Relaxed point defects in AgCu2AsS4 (I-42m)

Each is one defect in a periodic cell, named by the atoms that it adds and removes. Nearby atoms may have rearranged, and its site needn't be the most stable one. Unless it was free, the lattice is the bulk crystal's, which may come from another functional.

Ag in place of one S atom (Ag7As6Cu12S23, charge -3), loosely relaxed in r2SCAN:
48
Lattice="2.7665 -8.2995 -5.0821 2.7665 8.2995 -5.0821 8.2995 -2.7665 5.0821" pbc="T T T"
Cu 5.593 -2.723 -7.562
Cu 4.871 3.199 -7.591
Ag 6.643 1.147 -7.079
S 9.644 -1.132 -6.575
S 3.788 4.479 -6.235
S 4.216 -1.691 -6.031
As 5.464 -5.206 -5.278
Ag 8.264 -2.796 -5.2
As 5.673 -0.208 -5.125
As 11.056 -0.075 -5.095
As 5.359 5.606 -5.074
Ag 2.704 2.584 -4.852
Ag 2.89 -3.486 -4.594
S 6.885 -6.515 -3.956
S 9.597 1.342 -3.987
S 6.742 4.296 -3.879
S 4.4 1.068 -3.75
S 9.892 -4.183 -3.745
S 4.199 6.993 -3.736
S 6.773 -1.455 -3.613
Cu 5.975 -8.308 -3.153
S 12.715 -1.63 -3.175
S 4.268 -4.708 -2.714
Cu 8.423 -0.13 -2.679
Cu 5.718 2.588 -2.711
Cu 8.35 -5.432 -2.583
Cu 2.736 -0.036 -2.646
Cu 8.132 5.627 -2.603
Cu 5.453 -2.776 -2.356
Cu 11.238 -3.029 -2.223
S 4.23 3.961 -1.658
S 7.168 1.418 -1.452
S 1.573 1.558 -1.497
S 9.696 -1.577 -1.397
S 9.449 4.143 -1.426
S 9.515 -6.958 -1.336
S 7.132 -3.958 -1.331
S 3.904 -1.474 -1.326
Ag 5.319 -5.537 -0.316
Ag 10.939 -10.812 -0.209
Ag 5.503 0.066 -0.058
As 8.344 -2.723 0.009
As 8.292 2.803 -0.034
S 9.56 -4.08 1.278
S 7.013 -1.47 1.344
S 9.539 1.602 1.376
Cu 8.072 -5.464 2.339
Cu 8.247 0.05 2.569

Cu in place of one S atom (Ag6As6Cu13S23, charge +1), relaxed in r2SCAN:
48
Lattice="2.7665 -8.2995 -5.0821 2.7665 8.2995 -5.0821 8.2995 -2.7665 5.0821" pbc="T T T"
Cu 5.526 -2.724 -7.589
Cu 6.923 1.388 -6.799
S 6.761 -4.326 -6.436
S 9.816 -1.351 -6.385
S 4.303 -1.255 -6.358
S 4.185 4.276 -6.375
As 5.654 0.138 -5.206
As 5.505 -5.583 -5.108
Ag 2.822 -2.84 -4.971
Ag 8.212 -2.798 -5.031
S 6.756 -1.205 -3.77
S 4.305 1.229 -3.774
S 9.843 -4.237 -3.718
S 12.302 -1.258 -3.703
S 9.752 1.208 -3.733
S 6.749 4.233 -3.746
S 4.287 6.795 -3.687
S 6.788 -6.705 -3.595
S 4.346 -4.338 -3.585
Cu 5.876 -8.509 -2.802
Cu 2.537 -5.224 -2.785
Cu 2.779 -0.027 -2.607
Cu 5.51 2.721 -2.552
Cu 11.018 2.722 -2.567
Cu 8.269 5.462 -2.559
Cu 8.401 -5.471 -2.498
Cu 11.12 -2.784 -2.46
Cu 5.57 -2.694 -2.536
Cu 8.246 -0.034 -2.534
S 9.578 -7.057 -1.35
S 7.047 -3.991 -1.382
S 4.016 -1.508 -1.37
S 1.501 1.455 -1.392
S 9.548 -1.522 -1.349
S 7.01 1.487 -1.343
S 9.545 3.984 -1.346
As 8.291 -8.3 -0.016
As 2.762 -2.766 -0.021
As 8.296 -2.755 0.007
As 8.274 2.753 0.016
Ag 11.049 5.512 -0.009
Ag 5.635 -5.447 0.097
Ag 5.447 0.037 0.062
Ag 10.995 -0.046 0.089
S 9.518 -4.044 1.355
S 7.017 -1.537 1.365
S 9.538 1.541 1.398
Cu 8.303 -0.029 2.52

Cu in place of one S atom (Ag6As6Cu13S23, charge -1), loosely relaxed in r2SCAN:
48
Lattice="2.7665 -8.2995 -5.0821 2.7665 8.2995 -5.0821 8.2995 -2.7665 5.0821" pbc="T T T"
S 6.745 -1.074 -8.49
Cu 5.456 -2.619 -7.433
Cu 6.128 0.711 -7.304
S 6.771 -4.248 -6.499
S 9.74 -1.332 -6.531
S 4.236 4.205 -6.458
S 4.109 -1.39 -6.038
As 5.539 -5.538 -5.162
Ag 8.251 -2.799 -5.065
As 11.051 -0.132 -5.113
As 5.556 0.079 -5.087
As 5.417 5.545 -5.054
Ag 2.767 2.786 -4.969
S 6.744 4.13 -3.862
S 6.909 -6.68 -3.756
S 9.705 1.171 -3.815
S 9.926 -4.157 -3.714
S 6.804 -1.22 -3.721
S 4.242 1.199 -3.65
S 4.411 -4.293 -3.629
S 12.638 -1.494 -3.531
Cu 5.854 -8.361 -2.888
Cu 2.63 -5.226 -2.878
Cu 8.203 5.442 -2.651
Cu 8.415 -5.431 -2.61
Cu 5.611 -2.733 -2.561
Cu 11.024 2.62 -2.616
Cu 2.756 -0.119 -2.526
Cu 8.257 0 -2.48
Cu 5.506 2.731 -2.536
Cu 11.204 -2.766 -2.312
S 1.516 1.518 -1.478
S 9.469 -7.075 -1.413
S 7.138 -3.966 -1.422
S 4.014 -1.637 -1.393
S 9.508 3.933 -1.445
S 9.609 -1.478 -1.327
S 6.998 1.5 -1.312
As 8.336 -2.73 0.01
Ag 5.425 -0.08 -0.04
As 8.29 2.777 0.017
Ag 10.884 -5.831 0.213
Ag 5.837 -5.288 0.181
S 7.014 -1.53 1.349
S 9.479 -4.041 1.411
S 9.567 1.6 1.413
Cu 8.263 0.024 2.49
Ag 8.268 -2.811 4.759

Cu in place of one S atom (Ag6As6Cu13S23, charge -3), loosely relaxed in r2SCAN:
48
Lattice="2.7665 -8.2995 -5.0821 2.7665 8.2995 -5.0821 8.2995 -2.7665 5.0821" pbc="T T T"
Ag 5.525 -0.085 -10.074
S 6.867 -1.195 -8.172
Cu 5.363 -2.692 -7.303
Cu 6.183 0.683 -7.273
S 6.736 -4.307 -6.498
S 9.818 -1.321 -6.521
S 4.194 4.242 -6.537
S 4.066 -1.44 -5.915
As 5.52 -5.624 -5.162
Ag 8.245 -2.78 -5.162
As 5.55 0.089 -5.111
Ag 2.784 2.808 -5.021
S 9.707 1.199 -3.914
S 6.707 4.219 -3.884
S 6.966 -6.725 -3.798
S 9.944 -4.106 -3.774
S 6.823 -1.223 -3.774
S 4.225 1.239 -3.661
S 4.425 -4.334 -3.607
S 12.594 -1.514 -3.203
Cu 5.931 -8.326 -2.826
Cu 2.675 -5.242 -2.811
Cu 8.399 -5.354 -2.713
Cu 10.966 2.669 -2.68
Cu 8.245 5.425 -2.656
Cu 5.611 -2.711 -2.619
Cu 2.689 -0.071 -2.591
Cu 8.297 0.001 -2.562
Cu 5.528 2.753 -2.575
Cu 11.114 -2.878 -2.175
S 9.47 -6.962 -1.561
S 7.098 -3.964 -1.478
S 4.029 -1.587 -1.521
S 1.407 1.426 -1.424
S 7.033 1.515 -1.39
S 9.593 4.013 -1.377
S 9.572 -1.476 -1.33
As 8.427 -8.405 -0.085
As 2.587 -2.632 -0.06
Ag 5.485 -0.12 -0.13
As 8.287 -2.734 -0.018
As 8.32 2.797 -0.011
Ag 5.737 -5.287 0.112
Ag 10.847 -5.975 0.239
S 9.464 -4.044 1.345
S 6.999 -1.521 1.347
S 9.588 1.603 1.417
Cu 8.282 0.017 2.487

Cu in place of one S atom (Ag6As6Cu13S23, charge -2, atomic moments summing to 0.8 μB), loosely relaxed in r2SCAN:
48
Lattice="2.7665 -8.2995 -5.0821 2.7665 8.2995 -5.0821 8.2995 -2.7665 5.0821" pbc="T T T"
S 6.75 -1.073 -8.349
Cu 5.419 -2.634 -7.35
Cu 6.173 0.733 -7.232
S 9.741 -1.322 -6.58
S 6.766 -4.259 -6.498
S 4.218 4.21 -6.505
S 4.08 -1.41 -5.965
As 5.543 -5.567 -5.169
As 11.101 -0.177 -5.156
Ag 8.262 -2.766 -5.111
As 5.543 0.08 -5.066
As 5.374 5.565 -5.079
Ag 2.794 2.785 -4.984
S 9.721 1.175 -3.897
S 6.739 4.146 -3.894
S 6.944 -6.697 -3.79
S 9.934 -4.138 -3.742
S 6.827 -1.207 -3.725
S 4.442 -4.288 -3.638
S 4.244 1.216 -3.624
S 12.667 -1.505 -3.348
Cu 5.864 -8.321 -2.889
Cu 2.689 -5.213 -2.847
Cu 10.991 2.625 -2.65
Cu 8.201 5.436 -2.661
Cu 8.417 -5.411 -2.635
Cu 5.61 -2.694 -2.57
Cu 5.533 2.745 -2.551
Cu 2.716 -0.097 -2.539
Cu 8.304 0.016 -2.515
Cu 11.175 -2.814 -2.255
S 9.458 -7.049 -1.471
S 7.127 -3.962 -1.458
S 3.991 -1.632 -1.435
S 1.468 1.489 -1.444
S 9.532 3.962 -1.437
S 9.598 -1.485 -1.319
S 7.024 1.501 -1.332
Ag 5.439 -0.121 -0.083
As 8.311 -2.739 0.003
As 8.307 2.784 0.004
Ag 5.76 -5.344 0.074
Ag 10.843 -5.899 0.225
S 9.469 -4.043 1.395
S 7.013 -1.529 1.354
S 9.588 1.609 1.411
Cu 8.276 0.026 2.488
Ag 8.236 -2.817 4.909

Cu in place of one As atom (Ag6As5Cu13S24, charge -4), loosely relaxed in r2SCAN:
48
Lattice="2.7665 -8.2995 -5.0821 2.7665 8.2995 -5.0821 8.2995 -2.7665 5.0821" pbc="T T T"
Cu 5.551 -2.752 -7.555
Cu 5.556 2.735 -7.589
S 6.84 -4.297 -6.484
S 4.288 -1.25 -6.483
S 9.755 -1.261 -6.468
S 6.787 1.234 -6.489
S 4.253 4.269 -6.442
Ag 2.886 -2.774 -5.199
Ag 8.263 2.628 -5.163
As 5.498 -5.456 -5.078
Ag 8.145 -2.665 -5.064
Cu 5.532 -0.011 -5.098
As 5.518 5.545 -5.07
Ag 13.788 -2.768 -5.006
Ag 2.821 2.701 -5.019
S 6.834 -6.744 -3.797
S 9.791 -4.217 -3.818
S 6.754 -1.256 -3.667
S 12.306 -1.206 -3.665
S 4.266 1.197 -3.694
S 6.797 4.243 -3.734
S 4.301 6.808 -3.661
S 4.254 -4.208 -3.628
S 9.789 1.255 -3.642
Cu 5.507 2.704 -2.66
Cu 5.556 -8.209 -2.561
Cu 8.326 -5.48 -2.596
Cu 11.157 -2.831 -2.604
Cu 2.743 0.033 -2.571
Cu 5.626 -2.76 -2.465
Cu 8.266 -0.108 -2.505
Cu 8.242 5.512 -2.524
S 7.014 1.47 -1.478
S 9.568 -6.978 -1.388
S 9.648 -1.561 -1.382
S 3.998 -1.512 -1.383
S 7.042 -4.087 -1.282
S 1.463 1.488 -1.318
S 9.547 4.016 -1.318
As 8.264 -8.26 0.001
As 8.326 -2.757 -0.008
Ag 5.581 -0.045 -0.045
As 8.259 2.698 0
S 9.562 -4.036 1.345
S 7.01 -1.513 1.429
S 9.601 1.512 1.38
Cu 8.311 0.004 2.54
Cu 8.309 -5.509 2.569

Cu in place of one As atom (Ag6As5Cu13S24, charge -2, atomic moments summing to 1.7 μB), loosely relaxed in r2SCAN:
48
Lattice="2.7665 -8.2995 -5.0821 2.7665 8.2995 -5.0821 8.2995 -2.7665 5.0821" pbc="T T T"
Ag 5.497 -0.011 -10.1
Cu 5.462 -2.765 -7.592
Cu 8.253 0.046 -7.619
S 4.245 -1.286 -6.463
S 9.789 -1.26 -6.492
S 4.284 4.261 -6.455
S 6.787 -4.265 -6.426
S 6.798 1.258 -6.431
As 5.524 -5.51 -5.088
Cu 5.499 -0.031 -5.117
As 11.038 -0.019 -5.075
Ag 8.248 2.739 -5.144
As 5.517 5.546 -5.075
Ag 8.245 -2.672 -5.021
Ag 2.849 2.734 -4.998
S 6.798 -6.781 -3.765
S 9.786 -4.267 -3.757
S 4.289 -4.251 -3.727
S 6.773 -1.21 -3.696
S 12.318 -1.218 -3.657
S 4.311 1.246 -3.709
S 9.8 1.251 -3.723
S 6.757 4.268 -3.712
S 4.259 6.77 -3.651
Cu 8.309 -5.541 -2.554
Cu 5.63 -2.751 -2.562
Cu 8.311 -0.083 -2.56
Cu 8.28 5.507 -2.553
Cu 2.847 -5.549 -2.509
Cu 11.116 -2.805 -2.543
Cu 2.82 0.056 -2.55
Cu 5.486 2.72 -2.54
S 4.032 -1.547 -1.413
S 7.064 1.495 -1.441
S 9.57 4.002 -1.352
S 9.546 -7.052 -1.342
S 7.048 -4.052 -1.329
S 9.614 -1.535 -1.331
S 1.485 1.498 -1.329
Ag 11.078 -5.497 -0.07
Ag 5.539 -0.009 -0.07
As 8.319 -2.764 -0.003
As 8.267 2.747 -0.017
S 9.547 1.49 1.322
S 9.568 -3.996 1.381
S 7.04 -1.514 1.359
Cu 8.331 -5.554 2.527
Cu 8.291 0.004 2.55

Cu in place of one As atom (Ag6As5Cu13S24, charge -3, atomic moments summing to 0.9 μB), relaxed in r2SCAN:
48
Lattice="2.7665 -8.2995 -5.0821 2.7665 8.2995 -5.0821 8.2995 -2.7665 5.0821" pbc="T T T"
Ag 5.498 -0.013 -10.098
Cu 5.486 -2.766 -7.596
S 4.274 -1.259 -6.484
S 9.76 -1.244 -6.474
S 6.764 1.261 -6.49
S 4.272 4.26 -6.473
S 6.8 -4.259 -6.448
Ag 2.842 -2.733 -5.19
Ag 8.225 2.663 -5.152
As 5.531 -5.49 -5.086
Cu 5.538 -0.028 -5.095
As 11.038 0.011 -5.082
As 5.512 5.528 -5.073
Ag 8.178 -2.648 -5.023
Ag 2.871 2.684 -5.019
S 6.817 -6.773 -3.788
S 9.788 -4.231 -3.787
S 4.304 -4.238 -3.721
S 12.311 -1.215 -3.678
S 4.315 1.211 -3.676
S 9.787 1.238 -3.69
S 6.781 4.26 -3.717
S 4.282 6.781 -3.668
S 6.731 -1.238 -3.639
Cu 2.812 -5.541 -2.55
Cu 8.312 -5.51 -2.586
Cu 11.139 -2.811 -2.574
Cu 5.493 2.729 -2.565
Cu 5.507 -8.226 -2.549
Cu 5.623 -2.78 -2.482
Cu 8.268 -0.097 -2.518
Cu 2.79 0.053 -2.531
Cu 8.255 5.534 -2.528
S 9.553 -6.997 -1.363
S 4.016 -1.555 -1.393
S 9.623 -1.55 -1.351
S 7.051 1.495 -1.441
S 7.054 -4.092 -1.276
S 1.478 1.511 -1.319
S 9.56 4.009 -1.347
Ag 5.563 -0.043 -0.062
As 8.329 -2.771 0.003
As 8.265 2.742 -0.01
S 9.577 1.487 1.312
S 9.575 -4.012 1.376
S 7.04 -1.515 1.396
Cu 8.311 -5.536 2.528
Cu 8.297 0.027 2.556

Cu in place of one As atom (Ag6As5Cu13S24, charge -1, atomic moments summing to 0.9 μB), loosely relaxed in r2SCAN:
48
Lattice="2.7665 -8.2995 -5.0821 2.7665 8.2995 -5.0821 8.2995 -2.7665 5.0821" pbc="T T T"
Cu 5.467 -2.779 -7.603
S 4.252 -1.289 -6.48
S 9.771 -1.256 -6.486
S 4.283 4.243 -6.455
S 6.801 -4.256 -6.428
S 6.783 1.259 -6.448
As 5.531 -5.519 -5.097
Cu 5.501 -0.039 -5.127
As 11.031 -0.016 -5.078
Ag 8.243 2.728 -5.147
As 5.512 5.535 -5.069
Ag 13.801 -2.758 -5.033
Ag 8.244 -2.667 -5.009
Ag 2.855 2.722 -4.986
S 6.802 -6.777 -3.762
S 9.786 -4.272 -3.754
S 4.298 -4.244 -3.75
S 6.755 -1.196 -3.688
S 12.316 -1.213 -3.664
S 4.329 1.222 -3.703
S 9.79 1.252 -3.729
S 6.761 4.266 -3.719
S 4.258 6.776 -3.665
Cu 5.634 -2.742 -2.557
Cu 8.305 -0.088 -2.554
Cu 5.487 -8.242 -2.549
Cu 2.861 -5.531 -2.532
Cu 8.311 -5.539 -2.547
Cu 11.112 -2.806 -2.547
Cu 2.837 0.049 -2.536
Cu 5.48 2.713 -2.54
Cu 8.27 5.511 -2.544
S 4.03 -1.56 -1.394
S 7.068 1.505 -1.419
S 9.576 4.006 -1.353
S 9.542 -7.048 -1.331
S 7.042 -4.052 -1.334
S 9.616 -1.537 -1.329
S 1.494 1.496 -1.35
Ag 11.088 -5.484 -0.059
Ag 5.534 -0.006 -0.057
As 8.304 -2.763 0.009
As 8.283 2.757 -0.017
S 9.543 1.481 1.327
S 9.568 -3.999 1.375
S 7.032 -1.51 1.368
Cu 8.334 -5.566 2.526
Cu 8.279 0.01 2.564

As in place of one S atom (Ag6As7Cu12S23, charge -1), loosely relaxed in r2SCAN:
48
Lattice="2.7665 -8.2995 -5.0821 2.7665 8.2995 -5.0821 8.2995 -2.7665 5.0821" pbc="T T T"
Ag 5.516 0.005 -10.12
Cu 5.539 -2.733 -7.594
As 6.912 1.348 -6.56
S 9.835 -1.325 -6.504
S 4.199 4.301 -6.477
S 6.797 -4.287 -6.448
S 4.251 -1.278 -6.374
As 5.525 -5.515 -5.088
Ag 8.272 -2.728 -5.084
As 5.585 0.049 -5.118
As 11.031 -0.041 -5.094
Ag 2.794 2.742 -5.061
As 5.478 5.505 -5.077
Ag 8.291 2.79 -5.041
S 6.834 -6.755 -3.77
S 4.282 -4.25 -3.739
S 9.824 -4.261 -3.723
S 6.746 -1.269 -3.699
S 12.35 -1.208 -3.693
S 4.259 1.202 -3.696
S 9.805 1.236 -3.71
S 6.754 4.279 -3.692
S 4.3 6.811 -3.695
Cu 5.632 -8.347 -2.599
Cu 8.281 -0.027 -2.561
Cu 5.518 2.725 -2.554
Cu 2.716 -5.458 -2.541
Cu 8.313 -5.527 -2.536
Cu 5.525 -2.784 -2.511
Cu 11.128 -2.765 -2.547
Cu 2.742 -0.036 -2.536
S 9.539 -7.08 -1.369
S 9.583 -1.518 -1.373
S 7.05 1.503 -1.375
S 7.046 -4.033 -1.342
S 3.994 -1.554 -1.346
S 1.508 1.501 -1.35
S 9.565 4.016 -1.33
Ag 11 -5.553 -0.019
As 8.31 -2.753 -0.025
Ag 5.528 -0.04 -0.035
As 8.287 2.764 0.008
S 9.531 -4.007 1.358
S 7.064 -1.512 1.354
S 9.57 1.539 1.37
Cu 8.251 -5.507 2.499
Cu 5.573 -2.823 2.492
Cu 8.329 0.001 2.539

As in place of one Cu atom (Ag6As7Cu11S24, charge +2), loosely relaxed in r2SCAN:
48
Lattice="2.7665 -8.2995 -5.0821 2.7665 8.2995 -5.0821 8.2995 -2.7665 5.0821" pbc="T T T"
Cu 5.541 -2.798 -7.64
S 6.818 -4.3 -6.478
S 4.312 -1.275 -6.48
S 9.815 -1.293 -6.463
S 4.154 4.347 -6.418
S 6.962 1.077 -6.301
As 5.565 -5.541 -5.148
Ag 8.287 -2.774 -5.107
As 5.509 -0.084 -5.011
Ag 2.749 2.723 -5.045
S 4.366 -4.061 -3.849
S 12.186 -1.338 -3.762
S 6.767 -6.741 -3.71
S 9.805 -4.281 -3.739
S 6.808 -1.288 -3.689
S 4.308 1.248 -3.704
S 9.787 1.229 -3.708
S 6.79 4.304 -3.698
S 4.252 6.782 -3.741
Cu 5.605 -8.362 -2.631
Cu 2.76 0.006 -2.559
As 2.799 -5.511 -2.548
Cu 8.322 -5.539 -2.548
Cu 11.017 -2.838 -2.462
Cu 8.283 -0.019 -2.521
Cu 5.582 2.756 -2.547
Cu 5.578 -2.734 -2.438
S 9.566 -7.075 -1.39
S 1.506 1.511 -1.38
S 7.059 1.509 -1.363
S 7.063 -4.054 -1.341
S 4.023 -1.487 -1.348
S 9.543 -1.522 -1.333
S 9.574 4.021 -1.331
As 8.227 -8.253 -0.068
Ag 10.956 -5.448 -0.086
Ag 11.072 -11.028 -0.014
Ag 5.53 -5.492 0.035
As 8.279 -2.758 0.013
As 2.812 -2.714 0.042
Ag 5.532 0.043 0.007
As 8.299 2.765 0.006
S 9.537 -3.996 1.372
S 7.031 -1.511 1.353
S 9.551 1.515 1.362
Cu 8.236 -5.516 2.479
Cu 5.57 -2.798 2.543
Cu 8.314 -0.017 2.512

One Cu vacancy (Ag12As12Cu23S48, charge -1), relaxed in r2SCAN:
95
Lattice="-8.2995 -8.2995 -5.0821 -8.2995 8.2995 5.0821 -5.533 5.533 -10.1642" pbc="T T T"
S -15.373 -1.165 -13.835
S -12.67 -1.528 -11.575
S -14.999 1.523 -11.574
S -9.565 1.513 -11.521
As -13.808 -2.768 -10.196
Ag -11.156 -0.041 -10.231
Ag -16.532 0.061 -10.227
As -13.874 2.769 -10.197
As -8.313 2.762 -10.168
Ag -11.073 5.541 -10.156
S -9.582 -1.512 -8.835
S -12.602 1.52 -8.832
S -7.058 1.509 -8.803
S -20.629 4.033 -8.813
S -15.091 4.036 -8.807
S -9.559 4.007 -8.803
S -18.109 7.038 -8.822
S -12.587 7.057 -8.796
Cu -8.274 5.53 -7.665
Cu -11.062 -2.777 -7.623
Cu -13.833 -0.001 -7.638
Cu -8.306 -0.033 -7.646
Cu -11.084 2.737 -7.648
Cu -16.591 2.759 -7.631
Cu -5.539 2.763 -7.631
Cu -13.823 5.53 -7.622
Cu -19.384 5.559 -7.596
Cu -16.615 8.29 -7.622
Cu -11.073 8.297 -7.618
S -12.322 -1.25 -6.454
S -9.818 1.237 -6.458
S -17.854 4.279 -6.455
S -12.308 4.276 -6.453
S -9.829 -4.286 -6.414
S -6.798 -1.273 -6.442
S -15.343 1.25 -6.438
S -6.796 4.265 -6.432
S -15.349 6.781 -6.438
S -9.8 6.785 -6.442
S -12.329 9.822 -6.441
Ag -13.85 -2.746 -5.086
As -11.071 -0.007 -5.089
As -5.546 -0.01 -5.093
Ag -13.838 2.784 -5.087
Ag -8.318 2.76 -5.097
Ag -2.78 2.77 -5.089
As -16.615 5.532 -5.09
As -11.065 5.543 -5.096
Ag -13.843 8.311 -5.086
As -11.08 11.074 -5.077
Ag -8.36 -8.199 -5.026
Ag -8.258 -2.827 -5.027
S -6.785 -4.359 -3.686
S -9.829 -1.274 -3.733
S -4.291 -1.252 -3.719
S -15.351 -1.235 -3.711
S -6.797 1.244 -3.734
S -12.317 1.259 -3.729
S -15.364 4.279 -3.723
S -9.819 4.283 -3.731
S -4.286 4.271 -3.716
S -12.331 6.782 -3.732
S -6.783 6.775 -3.749
S -9.81 9.806 -3.738
Cu -5.555 -2.799 -2.576
Cu -8.304 -0.041 -2.563
Cu -8.293 5.519 -2.563
Cu -11.065 8.287 -2.556
Cu -11.047 -2.796 -2.498
Cu -13.823 0.015 -2.528
Cu -2.783 0 -2.534
Cu -16.6 2.775 -2.516
Cu -11.049 2.763 -2.542
Cu -5.55 2.762 -2.547
Cu -13.836 5.512 -2.548
S -12.585 -1.524 -1.361
S -9.533 1.504 -1.377
S -4.04 1.518 -1.355
S -12.565 4.018 -1.363
S -7.054 4.019 -1.358
S -9.542 7.045 -1.369
S -12.585 9.542 -1.37
S -7.032 -1.511 -1.342
S -15.073 1.527 -1.34
Ag -11.07 0.01 -0.016
As -2.779 2.744 0.031
As -13.839 2.802 0.026
As -8.311 2.77 0
Ag -11.071 5.553 -0.007
As -8.309 8.309 0.003
S -4.044 4.036 1.349
S -9.568 4.023 1.366
S -9.561 9.56 1.367
Cu -8.321 5.549 2.551
S -9.814 6.805 3.752
